Relaxed surfaces of SnCo2Br6 (I4mm)

Miller indices refer to the conventional cell with roughly a = 7.3 Å, c = 9.9 Å. A slab's termination, or an adsorbate's site, needn't be the most stable one. Unless it was free, the lattice is the bulk crystal's, which may come from another functional.

A (100) slab (18 Br, 6 Co and 3 Sn atoms), relaxed in r2SCAN+rVV10 with the first 13 atoms held:
27
Lattice="7.2584 0 0 0 10.0916 0 0 0 25.0864" pbc="T T F"
Br 1.774 0.01 10.688
Br 5.484 0.01 10.688
Br 1.855 5.056 10.769
Br 5.403 5.056 10.769
Br 0 2.494 12.543
Co 0 4.982 12.543
Sn 3.629 6.452 12.543
Br 0 7.54 12.543
Co 0 10.027 12.543
Br 1.855 5.056 14.317
Br 5.403 5.056 14.317
Br 1.774 0.01 14.398
Br 5.484 0.01 14.398
Br 1.838 0.207 7.201
Br 5.421 0.207 7.201
Br 3.629 3.345 7.814
Br 3.629 7.375 8.183
Sn 0 1.415 8.826
Co 3.629 9.774 8.849
Co 3.629 5.217 9.097
Co 3.629 5.217 15.989
Co 3.629 9.774 16.237
Sn 0 1.415 16.261
Br 3.629 7.375 16.903
Br 3.629 3.345 17.273
Br 1.838 0.207 17.885
Br 5.421 0.207 17.885

A (112) slab (18 Br, 6 Co and 3 Sn atoms), relaxed in r2SCAN+rVV10 with the first 13 atoms held:
27
Lattice="7.1974 0 0 0 10.2649 0 0 0 25.0463" pbc="T T F"
Br 0.115 2.509 10.738
Br 3.742 2.566 10.71
Br 3.742 7.699 10.71
Br 0.115 7.756 10.738
Sn 6.334 0 11.734
Br 1.904 0 12.497
Co 1.997 2.566 12.484
Co 1.997 7.699 12.484
Br 1.986 5.132 12.577
Br 0.204 2.566 14.308
Br 3.775 2.624 14.336
Br 3.775 7.641 14.336
Br 0.204 7.699 14.308
Br 4.215 3.04 7.089
Br 4.161 7.198 7.085
Br 5.875 10.243 8.717
Sn 3.264 5.103 8.861
Co 5.473 2.433 9.045
Co 5.461 7.771 9.024
Br 5.893 5.143 9.34
Co 5.558 8.438 15.781
Co 5.421 2.446 16.141
Br 6.125 4.82 16.234
Sn 3.486 5.2 16.409
Br 6.269 0.251 16.735
Br 4.552 7.513 17.768
Br 3.809 2.87 17.96

A (001) slab (36 Br, 12 Co and 6 Sn atoms), relaxed in r2SCAN+rVV10 with the first 22 atoms held:
54
Lattice="7.2584 0 0 0 14.5167 0 0 0 29.4174" pbc="T T F"
Br 3.629 0 12.186
Br 0 3.629 12.186
Br 3.629 7.258 12.186
Br 0 10.888 12.186
Co 3.629 0 14.674
Br 1.774 1.774 14.748
Br 5.484 1.774 14.748
Co 0 3.629 14.674
Br 1.774 5.484 14.748
Br 5.484 5.484 14.748
Co 3.629 7.258 14.674
Br 1.774 9.032 14.748
Br 5.484 9.032 14.748
Co 0 10.888 14.674
Br 1.774 12.743 14.748
Br 5.484 12.743 14.748
Sn 0 0 16.144
Sn 0 7.258 16.144
Br 3.629 0 17.232
Br 0 3.629 17.232
Br 3.629 7.258 17.232
Br 0 10.888 17.232
Br 3.629 13.313 5.936
Br 0 10.592 6.83
Co 3.629 12.56 8.019
Co 0 10.628 9.117
Br 1.82 5.209 9.229
Br 5.438 5.209 9.229
Br 1.744 1.695 9.374
Br 5.514 1.695 9.374
Br 1.892 8.779 9.504
Br 5.367 8.779 9.504
Br 1.846 12.355 9.604
Br 5.412 12.355 9.604
Co 0 3.435 9.742
Co 3.629 6.729 9.774
Sn 3.629 2.601 11.076
Sn 3.629 10.243 11.063
Co 3.629 0.225 19.602
Co 0 3.359 19.582
Co 3.629 7.42 19.679
Br 1.883 9.201 19.707
Br 5.375 9.201 19.707
Br 1.737 5.328 19.816
Br 5.521 5.328 19.816
Co 0 11.008 19.818
Br 1.912 12.845 19.963
Br 5.346 12.845 19.963
Br 1.819 1.825 20.395
Br 5.44 1.825 20.395
Sn 3.629 10.908 21.166
Sn 3.629 4.39 21.504
Br 3.629 7.115 22.176
Br 0 10.894 22.205

A (001) slab (36 Br, 12 Co and 6 Sn atoms, net moment 0.1 μB), relaxed in r2SCAN+rVV10 with the first 22 atoms held:
54
Lattice="7.2584 0 0 0 14.5167 0 0 0 29.4174" pbc="T T F"
Br 3.629 0 12.186
Br 0 3.629 12.186
Br 3.629 7.258 12.186
Br 0 10.888 12.186
Co 3.629 0 14.674
Br 1.774 1.774 14.748
Br 5.484 1.774 14.748
Co 0 3.629 14.674
Br 1.774 5.484 14.748
Br 5.484 5.484 14.748
Co 3.629 7.258 14.674
Br 1.774 9.032 14.748
Br 5.484 9.032 14.748
Co 0 10.888 14.674
Br 1.774 12.743 14.748
Br 5.484 12.743 14.748
Sn 0 0 16.144
Sn 0 7.258 16.144
Br 3.629 0 17.232
Br 0 3.629 17.232
Br 3.629 7.258 17.232
Br 0 10.888 17.232
Br 3.629 11.512 5.799
Br 0 10.401 6.849
Co 3.629 11.926 7.973
Co 0 10.691 9.117
Br 1.819 5.213 9.208
Br 5.44 5.213 9.208
Br 1.743 1.701 9.397
Br 5.515 1.701 9.397
Br 1.895 8.766 9.542
Br 5.363 8.766 9.542
Br 1.859 12.333 9.526
Br 5.4 12.333 9.526
Co 0 3.443 9.747
Co 3.629 6.728 9.748
Sn 3.629 2.59 11.108
Sn 3.629 10.111 11.179
Co 3.629 0.152 19.614
Co 0 3.316 19.583
Co 3.629 7.335 19.702
Br 1.864 9.127 19.724
Br 5.394 9.127 19.724
Br 1.743 5.292 19.831
Br 5.516 5.292 19.831
Co 0 10.961 19.805
Br 1.924 12.794 19.945
Br 5.334 12.794 19.945
Br 1.831 1.801 20.397
Br 5.427 1.801 20.397
Sn 3.629 10.837 21.155
Sn 3.629 4.342 21.526
Br 3.629 7.07 22.201
Br 0 10.878 22.198
